Relaxed surfaces of DyFS (P4/nmm)

Miller indices refer to the conventional cell with roughly a = 3.8 Å, c = 6.8 Å. A slab's termination, or an adsorbate's site, needn't be the most stable one. Unless it was free, the lattice is the bulk crystal's, which may come from another functional.

A (001) slab (4 Dy, 4 F and 4 S atoms), relaxed in r2SCAN:
12
Lattice="3.7652 0 0 0 3.7652 0 0 0 26.9465" pbc="T T F"
S 2.824 2.824 7.586
Dy 0.941 0.941 8.553
F 2.824 0.941 10.081
F 0.941 2.824 10.081
Dy 2.824 2.824 11.613
S 0.941 0.941 12.484
S 2.824 2.824 14.463
Dy 0.941 0.941 15.334
F 2.824 0.941 16.865
F 0.941 2.824 16.865
Dy 2.824 2.824 18.393
S 0.941 0.941 19.361

A (211) slab (14 Dy, 14 F and 14 S atoms), relaxed in r2SCAN:
42
Lattice="7.7656 0 0 3.6511 7.5863 0 0 0 26.8582" pbc="T T F"
F 3.451 4.717 7.614
Dy 4.753 6.439 7.98
S 7.189 5.453 8.218
F 10.442 7.377 8.29
S 2.343 1.144 8.551
Dy 8.502 7.53 9.342
Dy 2.687 3.707 9.41
S 5.167 2.593 9.901
F 8.314 3.019 9.927
S 4.388 5.833 10.422
F 9.177 5.438 10.49
Dy 6.894 4.555 10.848
Dy 0.918 1.02 11.042
F 6.429 0.219 11.31
S 7.036 7.335 11.615
S 2.586 2.98 12.047
F 7.296 2.548 12.219
Dy 5.072 1.776 12.59
Dy 10.444 5.734 12.607
F 8.233 4.912 13.017
S 5.217 4.506 13.222
S 0.723 0.11 13.637
F 9.123 7.291 13.842
Dy 8.634 2.84 14.268
Dy 6.913 6.468 14.251
F 6.41 2.068 14.639
S 3.354 1.636 14.811
S 2.555 4.867 15.243
F 7.277 4.397 15.548
Dy 5.022 3.596 15.817
Dy 6.812 0.061 16.01
S 5.203 6.369 16.436
F 8.18 6.764 16.368
F 5.391 1.597 16.931
S 8.538 2.023 16.957
Dy 3.253 0.909 17.448
Dy 8.855 4.672 17.516
S 3.597 3.472 18.307
F 6.915 4.825 18.568
S 10.168 6.75 18.64
Dy 4.838 5.763 18.878
F 6.14 7.486 19.244

A (312) slab (20 Dy, 20 F and 20 S atoms), relaxed in r2SCAN:
60
Lattice="8.6302 0 0 2.0596 9.9293 0 0 0 26.6827" pbc="T T F"
F 6.244 1.862 7.266
S 3.419 4.508 7.804
F 0.383 1.368 7.936
Dy 9.239 9.922 7.967
S 7.163 8.397 8.488
Dy 5.56 3.283 8.793
Dy 1.487 3.031 8.888
F 6.055 5.537 8.931
S 1.91 7.802 8.928
F 8.09 4.088 8.999
S 3.54 1.633 9.709
Dy 4.073 6.336 9.856
Dy 8.127 6.309 9.865
F 4.476 8.641 10.134
S 6.832 1.051 10.263
S 1.849 4.89 10.838
F 0.841 2.018 11.03
Dy 6.495 9.346 10.972
F 6.208 6.959 11.085
Dy 2.543 9.444 11.117
S 5.147 4.105 11.357
S 8.865 8.022 11.912
F 2.452 0.231 12.228
Dy 2.859 2.614 12.244
F 7.811 5.121 12.193
Dy 7.442 2.763 12.316
S 3.429 7.25 12.495
S 5.165 1.284 13.078
F 0.845 3.393 13.349
Dy 5.807 5.985 13.283
F 6.142 8.37 13.333
Dy 9.811 5.777 13.4
S 8.393 0.549 13.605
S 3.559 4.513 14.188
Dy 8.175 8.999 14.367
Dy 4.129 9.148 14.439
F 2.476 1.602 14.455
F 7.807 6.641 14.49
S 6.753 3.74 14.771
S 1.841 7.657 15.326
Dy 4.445 2.319 15.566
F 9.41 4.803 15.597
Dy 9.123 2.417 15.71
F 6.146 9.744 15.653
S 5.138 6.873 15.845
S 6.726 0.782 16.419
F 2.511 3.122 16.549
Dy 2.915 5.426 16.826
Dy 7.491 5.453 16.818
S 1.388 0.201 16.974
F 7.528 7.675 17.683
S 5.078 3.961 17.755
F 9.563 6.226 17.752
Dy 5.501 8.732 17.795
Dy 10.057 8.479 17.889
S 8.454 3.366 18.194
F 4.545 0.466 18.747
Dy 6.379 1.841 18.715
S 3.569 7.255 18.879
F 9.373 9.9 19.417

A (111) slab (10 Dy, 10 F and 10 S atoms), relaxed in r2SCAN:
30
Lattice="5.3247 0 0 2.6624 7.295 0 0 0 26.6121" pbc="T T F"
S 2.662 1.768 7.782
Dy 5.325 1.04 8.012
F 3.884 6.392 8.408
F 6.765 6.392 8.408
S 5.325 3.648 8.696
Dy 2.662 4.422 9.04
Dy 5.325 7.198 10.061
S 5.325 0.814 10.584
F 3.976 5.354 10.832
F 6.673 5.354 10.832
S 2.662 2.622 11.141
Dy 5.325 3.455 11.49
Dy 2.662 6.297 12.673
S 5.325 7.098 12.912
F 3.985 4.38 13.306
F 6.665 4.38 13.306
S 5.325 1.662 13.7
Dy 2.662 2.463 13.939
Dy 5.325 5.304 15.122
S 2.662 6.138 15.471
F 1.348 3.406 15.781
F 3.976 3.406 15.781
S 2.662 0.651 16.029
Dy 5.325 1.562 16.551
Dy 2.662 4.338 17.572
S 5.325 5.112 17.916
F 1.441 2.368 18.204
F 3.884 2.368 18.204
Dy 2.662 0.425 18.6
S 2.662 6.991 18.83

A (100) slab (8 Dy, 8 F and 8 S atoms), relaxed in r2SCAN:
24
Lattice="3.7652 0 0 0 6.7918 0 0 0 28.5181" pbc="T T F"
F 2.824 5.384 6.764
S 0.941 2.211 7.595
Dy 0.941 4.81 7.742
F 0.941 6.691 9.412
Dy 2.824 1.576 9.476
S 2.824 4.352 9.651
S 0.941 2.382 11.427
F 2.824 6.781 11.403
Dy 0.941 5.278 11.469
Dy 2.824 1.541 13.293
S 2.824 4.387 13.328
F 0.941 6.788 13.319
F 2.824 0.004 15.199
S 0.941 2.405 15.19
Dy 0.941 5.251 15.225
Dy 2.824 1.514 17.049
F 0.941 0.011 17.115
S 2.824 4.409 17.091
S 0.941 2.44 18.867
Dy 0.941 5.215 19.042
F 2.824 0.101 19.106
Dy 2.824 1.981 20.776
S 2.824 4.581 20.923
F 0.941 1.408 21.754

A (321) slab (20 Dy, 20 F and 20 S atoms), relaxed in r2SCAN:
60
Lattice="8.6302 0 0 0.417 10.8091 0 0 0 25.7105" pbc="T T F"
F 6.121 1.137 7.778
S 5.476 8.249 7.948
Dy 7.477 9.995 7.95
F 6.095 4.028 8.127
S 0.339 7.786 8.209
F 0.235 0.56 8.45
Dy 6.712 5.998 8.822
Dy 2.396 6.169 8.987
S 0.292 4.447 9.073
S 3.398 3.669 9.267
Dy 5.675 2.293 9.588
F 2.823 8.305 9.73
Dy 1.297 1.962 9.803
F 4.521 6.319 10.004
S 3.518 0.422 10.101
S 7.152 10.338 10.441
F 6.169 4.397 10.623
Dy 4.863 8.678 10.679
Dy 0.872 8.814 10.839
F 7.803 2.33 10.867
S 7.253 7.14 11.199
F 0.815 0.283 11.501
S 1.769 6.254 11.516
Dy 8.174 4.541 11.803
Dy 4.155 4.767 11.828
S 1.895 3.069 12.237
F 2.865 9.105 12.164
S 5.114 2.251 12.448
F 4.51 7.031 12.541
Dy 2.904 0.523 12.833
Dy 7.369 0.725 12.878
F 6.18 5.026 13.17
S 5.576 9.806 13.262
F 7.825 2.952 13.546
S 8.795 8.989 13.473
Dy 6.535 7.29 13.882
Dy 2.516 7.516 13.907
F 0.828 0.965 14.21
S 0.29 5.803 14.194
S 3.437 4.917 14.511
F 2.887 9.728 14.843
Dy 1.187 3.244 14.871
Dy 5.827 3.379 15.032
F 4.521 7.661 15.088
S 3.538 1.719 15.269
S 6.755 0.826 15.609
F 6.169 5.738 15.707
Dy 0.763 10.096 15.908
F 7.867 3.752 15.98
Dy 5.015 9.765 16.122
S 7.292 8.388 16.443
S 1.767 7.611 16.638
Dy 8.294 5.888 16.723
Dy 3.977 6.06 16.889
F 1.407 0.688 17.261
S 1.72 4.272 17.501
F 4.595 8.029 17.584
Dy 3.213 2.062 17.76
S 5.214 3.808 17.763
F 4.152 0.111 17.933
